Relaxed structures: F-43m ZnS(100) on I4/mmm Sr2ZnN2(001)

2 cells of ZnS(100) on 2 of Sr2ZnN2(001), with [001] along [1-10]; the film is strained by +1.1% and +1.1% in the plane and −1.4% along its normal. The learned potential PET-MAD placed the film on the substrate, for up to three pairs of terminations. DFT then relaxed up to 6 Å on each side of the interface, with the rest of the substrate held and the rest of the film rigid, and the same atoms of each slab alone.

The interface (16 N, 14 S, 16 Sr and 22 Zn atoms), relaxed in r2SCAN+rVV10:
68
Lattice="3.8412 3.8412 0 -3.8412 3.8412 0 0 0 56" pbc="T T F"
Sr -3.836 3.843 6.903
Sr 0.005 3.843 6.903
N -1.917 1.92 7.193
N -1.917 5.762 7.193
Zn -1.919 1.922 9.013
Zn 1.922 1.922 9.013
N 1.92 1.92 10.837
N 1.92 5.762 10.837
Sr -0.004 3.841 11.019
Sr 3.837 3.841 11.019
Sr -1.921 1.921 13.363
Sr 1.921 1.921 13.363
N 0 0 13.559
N 0 3.841 13.559
Zn 0 0 15.385
Zn 0 3.841 15.385
N 0 0 17.212
N 0 3.841 17.212
Sr -1.921 1.921 17.408
Sr 1.921 1.921 17.408
Sr 0 0 19.755
Sr 0 3.841 19.755
N -1.921 1.921 19.951
N 1.921 1.921 19.951
Zn -1.921 1.921 21.777
Zn 1.921 1.921 21.777
N -1.921 1.921 23.604
N 1.921 1.921 23.604
Sr 0 0 23.8
Sr 0 3.841 23.8
N -3.84 3.84 26.215
Sr -1.92 5.76 26.153
Sr 1.921 5.76 26.153
N 0.001 3.839 26.484
Zn 0 7.676 28.033
Zn 0 3.833 28.292
N -0.003 7.666 29.816
N -0.001 3.827 30.139
Sr -1.918 5.749 30.353
Sr 1.92 5.747 30.352
Zn -0.001 3.819 32.053
S -2.033 3.808 32.987
S 2.032 3.807 32.987
Zn -1.922 5.728 34.352
Zn 1.921 5.729 34.352
S 0 1.888 35.668
S 0 5.724 35.667
Zn 0 3.806 36.991
Zn 0 7.647 36.987
S -1.921 3.806 38.31
S 1.92 3.806 38.31
Zn -1.921 5.726 39.635
Zn 1.92 5.726 39.635
S 0 1.885 40.959
S 0 5.726 40.959
Zn 0 3.806 42.283
Zn 0 7.647 42.283
S -1.921 3.806 43.607
S 1.92 3.806 43.607
Zn -1.919 5.726 44.931
Zn 1.923 5.726 44.91
S -0.013 1.885 46.252
S 0.016 5.726 46.252
Zn 0 3.804 47.587
Zn 0.002 7.647 47.586
S 1.922 3.617 48.954
S -1.92 4.004 48.958
Zn 1.918 5.731 49.138

The strained slab of F-43m ZnS(100) alone (14 S and 14 Zn atoms), relaxed in r2SCAN+rVV10:
28
Lattice="3.8412 3.8412 0 -3.8412 3.8412 0 0 0 30.24" pbc="T T F"
Zn -0.003 3.799 6.938
S -2.115 3.8 7.126
S 2.111 3.8 7.122
Zn -1.92 5.722 8.49
Zn 1.922 5.72 8.49
S 0 1.893 9.831
S 0 5.705 9.83
Zn 0.003 7.639 11.142
Zn 0.003 3.8 11.164
S -1.918 3.797 12.475
S 1.923 3.797 12.475
Zn -1.918 5.718 13.799
Zn 1.923 5.718 13.799
S 0.003 1.877 15.123
S 0.003 5.718 15.123
Zn 0.003 3.797 16.447
Zn 0.003 7.638 16.447
S -1.918 3.797 17.771
S 1.923 3.797 17.771
Zn -1.916 5.718 19.095
Zn 1.925 5.718 19.075
S -0.01 1.876 20.416
S 0.019 5.717 20.416
Zn 0.003 3.796 21.751
Zn 0.005 7.638 21.75
S 1.925 3.608 23.118
S -1.917 3.995 23.123
Zn 1.921 5.722 23.302

The interface (16 N, 14 S, 16 Sr and 22 Zn atoms), relaxed in r2SCAN+rVV10:
68
Lattice="3.8412 3.8412 0 -3.8412 3.8412 0 0 0 60.48" pbc="T T F"
Sr -3.836 3.843 7.784
Sr 0.005 3.843 7.784
N -1.917 1.92 8.073
N -1.917 5.762 8.073
Zn -1.919 1.922 9.894
Zn 1.922 1.922 9.894
N 1.92 1.92 11.718
N 1.92 5.762 11.718
Sr -0.004 3.841 11.9
Sr 3.837 3.841 11.9
Sr -1.921 1.921 14.244
Sr 1.921 1.921 14.244
N 0 0 14.44
N 0 3.841 14.44
Zn 0 0 16.266
Zn 0 3.841 16.266
N 0 0 18.093
N 0 3.841 18.093
Sr -1.921 1.921 18.289
Sr 1.921 1.921 18.289
Sr 0 0 20.636
Sr 0 3.841 20.636
N -1.921 1.921 20.832
N 1.921 1.921 20.832
Zn -1.921 1.921 22.658
Zn 1.921 1.921 22.658
N -1.921 1.921 24.484
N 1.921 1.921 24.484
Sr 0 0 24.681
Sr 0 3.841 24.681
Sr -1.925 5.754 27.041
Sr 1.922 5.755 27.04
N -0.003 3.835 27.199
N -0.003 7.675 27.193
Zn 0 3.837 29.026
Zn 0 7.636 29.019
N 0.004 3.815 30.829
N 0.004 7.611 30.82
Sr -1.951 5.715 31.243
Sr 1.947 5.715 31.242
S 0.004 1.799 33.757
Zn 0.017 0.215 35.3
Zn 0.017 3.378 35.303
S -1.906 3.716 36.56
S 1.938 3.714 36.56
Zn -1.877 5.635 37.91
Zn 1.91 5.635 37.908
S 0.016 1.793 39.211
S 0.017 5.634 39.246
Zn 0.017 3.714 40.555
Zn 0.017 7.555 40.555
S -1.904 3.714 41.879
S 1.938 3.714 41.879
Zn -1.904 5.634 43.203
Zn 1.938 5.634 43.203
S 0.017 1.793 44.528
S 0.017 5.634 44.528
Zn 0.017 3.714 45.852
Zn 0.017 7.555 45.852
S -1.904 3.716 47.163
S 1.936 3.714 47.186
Zn -1.903 5.608 48.499
Zn 1.937 5.661 48.494
S 0.015 1.795 49.832
S 0.019 5.636 49.832
Zn 0.482 3.716 51.066
Zn 3.388 3.718 51.062
S 1.939 3.709 52.67

The strained slab of F-43m ZnS(100) alone (14 S and 14 Zn atoms), relaxed in r2SCAN+rVV10:
28
Lattice="3.8412 3.8412 0 -3.8412 3.8412 0 0 0 32" pbc="T T F"
S 0.023 1.781 6.514
Zn 0.026 0.332 8.127
Zn 0.027 3.23 8.127
S -1.894 3.702 9.371
S 1.947 3.701 9.371
Zn -1.867 5.622 10.707
Zn 1.922 5.622 10.707
S 0.028 1.78 12.018
S 0.028 5.621 12.041
Zn 0.03 3.7 13.351
Zn 0.03 7.542 13.351
S -1.891 3.7 14.675
S 1.95 3.7 14.675
Zn -1.891 5.621 15.999
Zn 1.95 5.621 15.999
S 0.03 1.78 17.324
S 0.03 5.621 17.324
Zn 0.03 3.7 18.648
Zn 0.03 7.542 18.648
S -1.891 3.702 19.959
S 1.949 3.7 19.982
Zn -1.891 5.595 21.295
Zn 1.95 5.648 21.29
S 0.027 1.782 22.628
S 0.032 5.623 22.628
Zn 0.494 3.703 23.862
Zn 3.4 3.704 23.858
S 1.951 3.695 25.466
